Relaxed structures from a DFT study of Cp adsorbed on W(110)

They can include metastable forms and reference structures, such as a clean host or a free molecule. Learned potentials proposed many of the starting structures, and made any amorphous part.

A slab (C5H5W64), relaxed in rev-vdW-DF2 with the first 32 atoms held:
74
Lattice="10.9878 0 0 -3.6626 10.3594 0 0 0 22.5" pbc="T T F"
W 0 0 6
W 2.747 0 6
W 5.494 0 6
W 8.241 0 6
W -0.916 2.59 6
W 1.831 2.59 6
W 4.578 2.59 6
W 7.325 2.59 6
W -1.831 5.18 6
W 0.916 5.18 6
W 3.663 5.18 6
W 6.41 5.18 6
W -2.747 7.769 6
W 0 7.769 6
W 2.747 7.769 6
W 5.494 7.769 6
W 0.916 1.295 8.243
W 3.663 1.295 8.243
W 6.41 1.295 8.243
W 9.156 1.295 8.243
W 0 3.885 8.243
W 2.747 3.885 8.243
W 5.494 3.885 8.243
W 8.241 3.885 8.243
W -0.916 6.475 8.243
W 1.831 6.475 8.243
W 4.578 6.475 8.243
W 7.325 6.475 8.243
W -1.831 9.064 8.243
W 0.916 9.064 8.243
W 3.663 9.064 8.243
W 6.41 9.064 8.243
W 8.223 0.015 10.497
W 10.98 0.003 10.492
W -0.917 2.591 10.475
W 1.83 2.584 10.488
W 4.571 2.579 10.487
W 7.31 2.6 10.505
W -1.821 5.179 10.491
W 0.935 5.168 10.497
W 3.677 5.168 10.505
W 6.418 5.191 10.474
W 0.005 7.763 10.492
W 2.748 7.769 10.475
W 5.49 7.779 10.491
W 8.24 7.768 10.495
W -0.929 10.341 10.454
W 1.826 10.356 10.488
W 0.884 1.295 12.635
W 8.295 3.909 12.629
W 4.584 6.533 12.629
W 7.34 6.495 12.644
W 0.926 9.034 12.635
W -1.826 9.072 12.641
W 3.653 1.282 12.662
W 9.153 1.311 12.653
W 0.021 3.874 12.658
W -0.91 6.478 12.663
W 1.847 6.477 12.653
W 3.646 9.081 12.658
W 6.41 9.071 12.663
W 6.373 1.298 12.75
W 2.763 3.851 12.751
W 5.532 3.937 12.758
C 4.767 1.546 14.681
C 3.53 2.421 14.681
C 5.931 2.473 14.773
C 4.017 3.827 14.773
C 5.458 3.834 14.971
H 6.882 2.168 15.22
H 3.413 4.623 15.221
H 4.753 0.655 15.314
H 2.695 2.111 15.315
H 5.998 4.596 15.528

A slab (C5H5W64), relaxed in rev-vdW-DF2 with the first 32 atoms held:
74
Lattice="10.9878 0 0 -3.6626 10.3594 0 0 0 22.5" pbc="T T F"
W 0 0 6
W 2.747 0 6
W 5.494 0 6
W 8.241 0 6
W -0.916 2.59 6
W 1.831 2.59 6
W 4.578 2.59 6
W 7.325 2.59 6
W -1.831 5.18 6
W 0.916 5.18 6
W 3.663 5.18 6
W 6.41 5.18 6
W -2.747 7.769 6
W 0 7.769 6
W 2.747 7.769 6
W 5.494 7.769 6
W 0.916 1.295 8.243
W 3.663 1.295 8.243
W 6.41 1.295 8.243
W 9.156 1.295 8.243
W 0 3.885 8.243
W 2.747 3.885 8.243
W 5.494 3.885 8.243
W 8.241 3.885 8.243
W -0.916 6.475 8.243
W 1.831 6.475 8.243
W 4.578 6.475 8.243
W 7.325 6.475 8.243
W -1.831 9.064 8.243
W 0.916 9.064 8.243
W 3.663 9.064 8.243
W 6.41 9.064 8.243
W 5.486 0.008 10.508
W -0.907 2.584 10.492
W 1.839 2.577 10.492
W 4.594 2.605 10.46
W 7.337 2.582 10.496
W 0.922 5.176 10.481
W 3.659 5.184 10.482
W 6.414 5.183 10.494
W 9.158 5.17 10.494
W -0.013 7.758 10.473
W 2.729 7.783 10.502
W 5.489 7.772 10.488
W 8.226 7.764 10.475
W -0.909 10.337 10.488
W -3.659 10.355 10.492
W 4.582 10.358 10.493
W 5.507 3.91 12.623
W -0.905 6.436 12.628
W 0.916 1.289 12.682
W 6.429 1.285 12.674
W 9.176 1.285 12.665
W 3.691 1.377 12.699
W 0.02 3.863 12.66
W 2.75 3.908 12.651
W 8.245 3.873 12.664
W 1.825 6.461 12.659
W 4.58 6.479 12.658
W 7.336 6.485 12.652
W 3.69 9.047 12.661
W -1.81 9.061 12.686
W 6.419 9.059 12.656
W 0.914 9.001 12.811
C 2.411 0.417 14.562
C 4.757 0.611 14.721
C -0.657 9.361 14.651
C 3.515 1.366 14.848
C 0.818 9.513 14.887
H 1.446 0.631 15.059
H 5.705 1.028 15.103
H -1.153 8.599 15.265
H 3.388 2.266 15.451
H 1.307 8.948 15.683

A slab (C5H5W64), relaxed in rev-vdW-DF2 with the first 32 atoms held:
74
Lattice="10.9878 0 0 -3.6626 10.3594 0 0 0 22.5" pbc="T T F"
W 0 0 6
W 2.747 0 6
W 5.494 0 6
W 8.241 0 6
W -0.916 2.59 6
W 1.831 2.59 6
W 4.578 2.59 6
W 7.325 2.59 6
W -1.831 5.18 6
W 0.916 5.18 6
W 3.663 5.18 6
W 6.41 5.18 6
W -2.747 7.769 6
W 0 7.769 6
W 2.747 7.769 6
W 5.494 7.769 6
W 0.916 1.295 8.243
W 3.663 1.295 8.243
W 6.41 1.295 8.243
W 9.156 1.295 8.243
W 0 3.885 8.243
W 2.747 3.885 8.243
W 5.494 3.885 8.243
W 8.241 3.885 8.243
W -0.916 6.475 8.243
W 1.831 6.475 8.243
W 4.578 6.475 8.243
W 7.325 6.475 8.243
W -1.831 9.064 8.243
W 0.916 9.064 8.243
W 3.663 9.064 8.243
W 6.41 9.064 8.243
W 5.487 0.009 10.495
W -0.913 2.588 10.48
W 1.847 2.58 10.497
W 4.585 2.597 10.473
W 7.329 2.587 10.492
W -1.827 5.177 10.492
W 0.92 5.176 10.477
W 3.662 5.182 10.49
W 6.41 5.179 10.498
W -0.011 7.773 10.494
W 2.736 7.777 10.493
W 5.492 7.77 10.49
W 8.237 7.761 10.473
W -3.649 10.348 10.496
W -0.909 10.354 10.477
W 4.583 10.357 10.477
W 6.44 1.307 12.629
W 2.753 3.901 12.647
W 5.496 3.886 12.649
W -0.917 6.442 12.629
W 7.324 6.473 12.649
W 6.396 9.054 12.647
W 0.878 1.323 12.658
W 9.165 1.285 12.652
W 0.013 3.881 12.651
W 8.245 3.882 12.661
W 1.832 6.465 12.65
W 4.582 6.472 12.665
W 0.926 9.057 12.728
W 3.672 9.067 12.65
W 3.673 1.308 12.768
W -1.84 9.049 12.767
C 1.985 0.546 14.631
C -0.312 9.028 14.825
C 0.544 10.234 14.826
C 3.35 1.068 14.89
H 1.113 1.166 14.942
C -1.721 9.444 14.888
H 0.018 8.096 15.285
H 1.534 10.229 15.284
H 3.551 1.892 15.576
H -2.432 8.985 15.577

A slab (C5H5W64), relaxed in rev-vdW-DF2 with the first 32 atoms held:
74
Lattice="10.9878 0 0 -3.6626 10.3594 0 0 0 22.5" pbc="T T F"
W 0 0 6
W 2.747 0 6
W 5.494 0 6
W 8.241 0 6
W -0.916 2.59 6
W 1.831 2.59 6
W 4.578 2.59 6
W 7.325 2.59 6
W -1.831 5.18 6
W 0.916 5.18 6
W 3.663 5.18 6
W 6.41 5.18 6
W -2.747 7.769 6
W 0 7.769 6
W 2.747 7.769 6
W 5.494 7.769 6
W 0.916 1.295 8.243
W 3.663 1.295 8.243
W 6.41 1.295 8.243
W 9.156 1.295 8.243
W 0 3.885 8.243
W 2.747 3.885 8.243
W 5.494 3.885 8.243
W 8.241 3.885 8.243
W -0.916 6.475 8.243
W 1.831 6.475 8.243
W 4.578 6.475 8.243
W 7.325 6.475 8.243
W -1.831 9.064 8.243
W 0.916 9.064 8.243
W 3.663 9.064 8.243
W 6.41 9.064 8.243
W 3.679 5.205 10.447
W 7.307 10.336 10.447
W 5.469 0.018 10.508
W 8.229 0.002 10.487
W -0.91 2.589 10.497
W 1.841 2.583 10.495
W 4.577 2.599 10.489
W 7.326 2.589 10.484
W -1.808 5.163 10.509
W 0.918 5.175 10.497
W 6.424 5.176 10.497
W -2.739 7.757 10.497
W 0.001 7.769 10.485
W 2.742 7.78 10.487
W 5.495 7.769 10.49
W -0.925 10.357 10.49
W 0.884 1.26 12.634
W 9.125 1.288 12.638
W 2.77 3.926 12.634
W 5.53 3.881 12.644
W 1.828 6.506 12.638
W 4.583 6.478 12.629
W -1.817 9.032 12.644
W 6.408 9.058 12.629
W 6.405 1.301 12.666
W 8.274 3.869 12.668
W -0.89 6.449 12.668
W 7.33 6.471 12.666
W 0.908 9.067 12.666
W 3.658 9.067 12.658
W 0.065 3.839 12.798
W 3.648 1.305 12.868
C 1.81 1.166 14.738
C 0.88 2.353 14.689
C 3.173 3.075 14.735
C 1.748 3.569 14.69
C 3.196 1.617 14.971
H 1.47 0.248 15.227
H 3.93 3.694 15.225
H 0 2.323 15.336
H 1.492 4.411 15.338
H 3.815 1.176 15.755
